Relaxed crystal structures

ScWO3 (R-3), relaxed in r2SCAN+U:
{"group": "R-3", "cell": {"a": 5.302, "c": 14.703}, "sites": [["Sc", "6c", 0, 0, 0.3558], ["W", "6c", 0, 0, 0.1552], ["O", "18f", 0.3005, -0.004, 0.2516]]}

WO (P42/mmc), relaxed in r2SCAN+U:
{"group": "P4_2/mmc", "cell": {"a": 2.881, "c": 6.304}, "sites": [["W", "2c", 0, 0.5, 0], ["O", "2e", 0, 0, 0.25]]}

WSiO3 (Pmma), relaxed in r2SCAN+U:
{"group": "Pmma", "cell": {"a": 11.539, "b": 2.856, "c": 4.036}, "sites": [["W", "2c", 0, 0, 0.5], ["Si", "2f", 0.25, 0.5, 0.1788], ["O", "2e", 0.25, 0, 0.9755], ["O", "4j", 0.1315, 0.5, 0.3957]]}

Na3HfWO5 (C2/m), relaxed in r2SCAN+U:
{"group": "C2/m", "cell": {"a": 5.538, "b": 15.972, "c": 5.729, "beta": 108.69}, "sites": [["Na", "2a", 0, 0, 0], ["W", "4g", 0, 0.2016, 0], ["Hf", "4g", 0, 0.4006, 0], ["Na", "2d", 0, 0.5, 0.5], ["Na", "4h", 0, 0.0979, 0.5], ["Na", "4h", 0, 0.2956, 0.5], ["O", "4i", 0.7035, 0, 0.2133], ["O", "8j", 0.2568, 0.1094, 0.2102], ["O", "8j", 0.2393, 0.304, 0.2133]]}

W2Si2O7 (C2/m), relaxed in r2SCAN+U:
{"group": "C2/m", "cell": {"a": 6.681, "b": 8.573, "c": 4.61, "beta": 100.38}, "sites": [["W", "4g", 0, 0.3129, 0], ["Si", "4i", 0.2188, 0, 0.4097], ["O", "2c", 0, 0, 0.5], ["O", "4i", 0.6247, 0, 0.2752], ["O", "8j", 0.2612, 0.3427, 0.7818]]}

W4B6O15 (R3), relaxed in r2SCAN+U:
{"group": "R3", "cell": {"a": 12.121, "c": 6.98}, "sites": [["W", "3a", 0, 0, 0], ["W", "9b", 0.2327, -0.0188, 0.0454], ["B", "9b", 0.1847, 0.1448, 0.3153], ["B", "9b", 0.1962, 0.0668, 0.6385], ["O", "9b", 0.0997, 0.1554, 0.197], ["O", "9b", 0.1595, 0.0518, 0.8251], ["O", "9b", 0.2719, 0.019, 0.5811], ["O", "9b", 0.2856, 0.1409, 0.2328], ["O", "9b", 0.1636, 0.1333, 0.5112]]}

W2Si2O7 (C2/m), relaxed in HSE06:
{"group": "C2/m", "cell": {"a": 6.542, "b": 7.875, "c": 4.967, "beta": 99.33}, "sites": [["W", "4g", 0, 0.3405, 0], ["Si", "4i", 0.2166, 0, 0.3995], ["O", "2c", 0, 0, 0.5], ["O", "4i", 0.6262, 0, 0.3107], ["O", "8j", 0.265, 0.3332, 0.7885]]}

Hf3W6Si10O35 (C2), relaxed in r2SCAN+U:
{"group": "C2", "cell": {"a": 20.969, "b": 8.578, "c": 7.343, "beta": 99.3}, "sites": [["Hf", "2a", 0, 0.6738, 0], ["Hf", "4c", 0.404, 0.6964, 0.6024], ["W", "4c", 0.3971, 0.3119, 0.601], ["W", "4c", 0.2007, 0.3137, 0.7969], ["W", "4c", 0.2006, 0.6864, 0.8007], ["Si", "4c", 0.963, -0.0044, 0.2599], ["Si", "4c", 0.1605, 0.0018, 0.0573], ["Si", "4c", 0.357, 0.0066, 0.8524], ["Si", "4c", 0.5625, 0.0016, 0.6596], ["Si", "4c", 0.7636, 0.0088, 0.4567], ["O", "2b", 0, 0.4912, 0.5], ["O", "4c", 0.0947, -0.0032, 0.9131], ["O", "4c", 0.2921, 0.0444, 0.7123], ["O", "4c", 0.074, -0.01, 0.561], ["O", "4c", 0.2716, 0.0012, 0.3611], ["O", "4c", 0.4621, 0.0174, 0.1464], ["O", "4c", 0.671, -0.0029, 0.9531], ["O", "4c", 0.8662, 0.009, 0.7441], ["O", "4c", 0.8959, 0.3424, 0.3669], ["O", "4c", 0.112, 0.3499, 0.2132], ["O", "4c", 0.2973, 0.3443, 0.9642], ["O", "4c", 0.4931, 0.341, 0.7718], ["O", "4c", 0.6984, 0.3466, 0.5705], ["O", "4c", 0.8937, 0.6535, 0.3752], ["O", "4c", 0.0959, 0.6569, 0.1601], ["O", "4c", 0.2965, 0.6559, 0.971], ["O", "4c", 0.4936, 0.6507, 0.7238], ["O", "4c", 0.6911, 0.662, 0.5521]]}

Sc3WO6 (R-3), relaxed in r2SCAN+U:
{"group": "R-3", "cell": {"a": 5.323, "c": 28.853}, "sites": [["Sc", "6c", 0, 0, 0.0735], ["Sc", "6c", 0, 0, 0.1782], ["W", "6c", 0, 0, 0.3274], ["Sc", "6c", 0, 0, 0.4294], ["O", "18f", 0.7, -0.0007, 0.1257], ["O", "18f", 0.3037, 0.0043, 0.3764]]}

Mn6W2O9 (P-31m), relaxed in r2SCAN+U:
{"group": "P-31m", "cell": {"a": 5.426, "c": 7.651}, "sites": [["W", "2c", "1/3", "2/3", 0], ["Mn", "6k", 0.6735, 0, 0.3332], ["O", "6k", 0.3567, 0, 0.1685], ["O", "1b", 0, 0, 0.5], ["O", "2d", "1/3", "2/3", 0.5]]}

In3WO6 (R-3), relaxed in r2SCAN+U:
{"group": "R-3", "cell": {"a": 5.468, "c": 29.3}, "sites": [["In", "6c", 0, 0, 0.0714], ["In", "6c", 0, 0, 0.1786], ["W", "6c", 0, 0, 0.3266], ["In", "6c", 0, 0, 0.4294], ["O", "18f", 0.7043, 0, 0.1251], ["O", "18f", 0.2972, -0.0031, 0.3747]]}

In3WO6 (P-1), relaxed in HSE06:
{"group": "P-1", "cell": {"a": 5.311, "b": 5.31, "c": 10.413, "alpha": 87.41, "beta": 74.88, "gamma": 117.01}, "sites": [["In", "2i", 0.8659, 0.9512, 0.2132], ["In", "2i", 0.6431, 0.8147, 0.5341], ["In", "2i", 0.1524, 0.5888, 0.2884], ["W", "2i", 0.3683, 0.6448, 0.9866], ["O", "2i", 0.4549, 0.884, 0.3743], ["O", "2i", 0.7525, 0.5841, 0.3774], ["O", "2i", 0.0465, 0.1742, 0.3721], ["O", "2i", 0.5568, 0.6297, 0.1366], ["O", "2i", 0.2678, 0.9379, 0.1141], ["O", "2i", 0.941, 0.3475, 0.1176]]}

In3WO6 (P-1), relaxed in r2SCAN+U:
{"group": "P-1", "cell": {"a": 10.899, "b": 5.523, "c": 5.779, "alpha": 90.28, "beta": 62.11, "gamma": 120.31}, "sites": [["W", "2i", 0.8543, 0.8539, 0.4575], ["In", "2i", 0.3535, 0.8529, 0.4318], ["In", "2i", 0.6423, 0.6397, 0.0843], ["In", "2i", 0.1421, 0.6456, 0.0663], ["O", "2i", 0.8969, 0.7431, 0.7572], ["O", "2i", 0.3999, 0.7565, 0.7506], ["O", "2i", 0.7502, 0.0425, 0.7533], ["O", "2i", 0.245, 0.0449, 0.7445], ["O", "2i", 0.6052, 0.4607, 0.7452], ["O", "2i", 0.1026, 0.4479, 0.7434]]}

In3WO6 (R3), relaxed in r2SCAN+U:
{"group": "R3", "cell": {"a": 14.319, "c": 8.778}, "sites": [["W", "3a", 0, 0, 0], ["W", "9b", 0.7752, 0.0113, 0.9715], ["In", "9b", 0.5025, -0.0013, -0.006], ["In", "9b", 0.2293, 0.9906, 0.02], ["In", "9b", 0.2271, 0.4881, 0.0197], ["In", "9b", 0.7717, 0.5109, 0.976], ["O", "9b", 0.9165, 0.0705, 0.1164], ["O", "9b", 0.0793, 0.9266, 0.8841], ["O", "9b", 0.1693, 0.6031, 0.0568], ["O", "9b", 0.8316, 0.3978, 0.9398], ["O", "9b", 0.5155, 0.9882, 0.7486], ["O", "9b", 0.4878, 0.0127, 0.2395], ["O", "9b", 0.3907, 0.3288, 0.0673], ["O", "9b", 0.6057, 0.6655, 0.9275]]}

In3WO6 (P-1), relaxed in r2SCAN+U:
{"group": "P-1", "cell": {"a": 10.989, "b": 5.446, "c": 5.827, "alpha": 89.93, "beta": 61.7, "gamma": 119.9}, "sites": [["W", "2i", 0.0932, 0.8428, 0.457], ["In", "2i", 0.6073, 0.8583, 0.432], ["In", "2i", 0.8883, 0.6393, 0.0789], ["In", "2i", 0.3947, 0.6429, 0.0705], ["O", "2i", 0.1458, 0.7487, 0.7459], ["O", "2i", 0.6552, 0.7605, 0.746], ["O", "2i", 0.0001, 0.0478, 0.7498], ["O", "2i", 0.4996, 0.0469, 0.7488], ["O", "2i", 0.8489, 0.4466, 0.7544], ["O", "2i", 0.3534, 0.4535, 0.7498]]}

Sc3WO6 (P-1), relaxed in HSE06:
{"group": "P-1", "cell": {"a": 5.22, "b": 5.259, "c": 10.125, "alpha": 87.41, "beta": 73.98, "gamma": 118.49}, "sites": [["Sc", "2i", 0.8867, 0.9661, 0.2135], ["Sc", "2i", 0.6386, 0.8135, 0.5338], ["Sc", "2i", 0.1623, 0.5967, 0.2878], ["W", "2i", 0.3679, 0.6404, 0.9877], ["O", "2i", 0.4548, 0.8849, 0.3766], ["O", "2i", 0.7606, 0.5894, 0.3785], ["O", "2i", 0.0601, 0.1846, 0.3711], ["O", "2i", 0.5867, 0.6592, 0.1321], ["O", "2i", 0.2671, 0.9285, 0.1173], ["O", "2i", 0.9236, 0.3418, 0.1252]]}

Sc3WO6 (R3), relaxed in r2SCAN+U:
{"group": "R3", "cell": {"a": 13.937, "c": 8.588}, "sites": [["W", "3a", 0, 0, 0], ["W", "9b", 0.7747, 0.0107, 0.971], ["Sc", "9b", 0.4997, -0.0009, -0.0012], ["Sc", "9b", 0.2281, 0.9899, 0.0264], ["Sc", "9b", 0.2264, 0.4869, 0.0243], ["Sc", "9b", 0.7731, 0.5105, 0.9741], ["O", "9b", 0.9168, 0.0711, 0.1239], ["O", "9b", 0.0865, 0.93, 0.8807], ["O", "9b", 0.1698, 0.6019, 0.0586], ["O", "9b", 0.8303, 0.3975, 0.9426], ["O", "9b", 0.5143, 0.9898, 0.7564], ["O", "9b", 0.4819, 0.009, 0.243], ["O", "9b", 0.3933, 0.3336, 0.063], ["O", "9b", 0.6073, 0.6671, 0.9302]]}

Sc3WO6 (R32), relaxed in r2SCAN+U:
{"group": "R32", "cell": {"a": 5.322, "c": 57.677}, "sites": [["W", "6c", 0, 0, 0.0244], ["W", "6c", 0, 0, 0.3521], ["Sc", "6c", 0, 0, 0.0993], ["Sc", "6c", 0, 0, 0.1516], ["Sc", "6c", 0, 0, 0.2228], ["Sc", "6c", 0, 0, 0.2752], ["Sc", "6c", 0, 0, 0.403], ["Sc", "6c", 0, 0, 0.4739], ["O", "9d", 0.3113, 0, 0], ["O", "9e", 0.2994, 0, 0.5], ["O", "18f", 0.7006, -0.0003, 0.1255], ["O", "18f", 0.299, -0.0009, 0.2489], ["O", "18f", 0.6962, -0.0003, 0.3766]]}

Sc3WO6 (Ia-3), relaxed in r2SCAN+U:
{"group": "Ia-3", "cell": {"a": 9.872}, "sites": [["W", "8b", 0.25, 0.25, 0.25], ["Sc", "24d", 0.4673, 0, 0.25], ["O", "48e", 0.3934, 0.1505, 0.38]]}

Sc3WO6 (Ibca), relaxed in r2SCAN+U:
{"group": "Ibca", "cell": {"a": 9.76, "b": 9.967, "c": 9.923}, "sites": [["Sc", "8b", 0.25, 0.25, 0.25], ["W", "8c", 0.4619, 0, 0.25], ["Sc", "8d", 0.25, 0.463, 0], ["Sc", "8e", 0, 0.25, 0.4643], ["O", "16f", 0.3926, 0.1588, 0.3824], ["O", "16f", 0.3814, 0.3875, 0.1514], ["O", "16f", 0.1577, 0.3824, 0.3902]]}
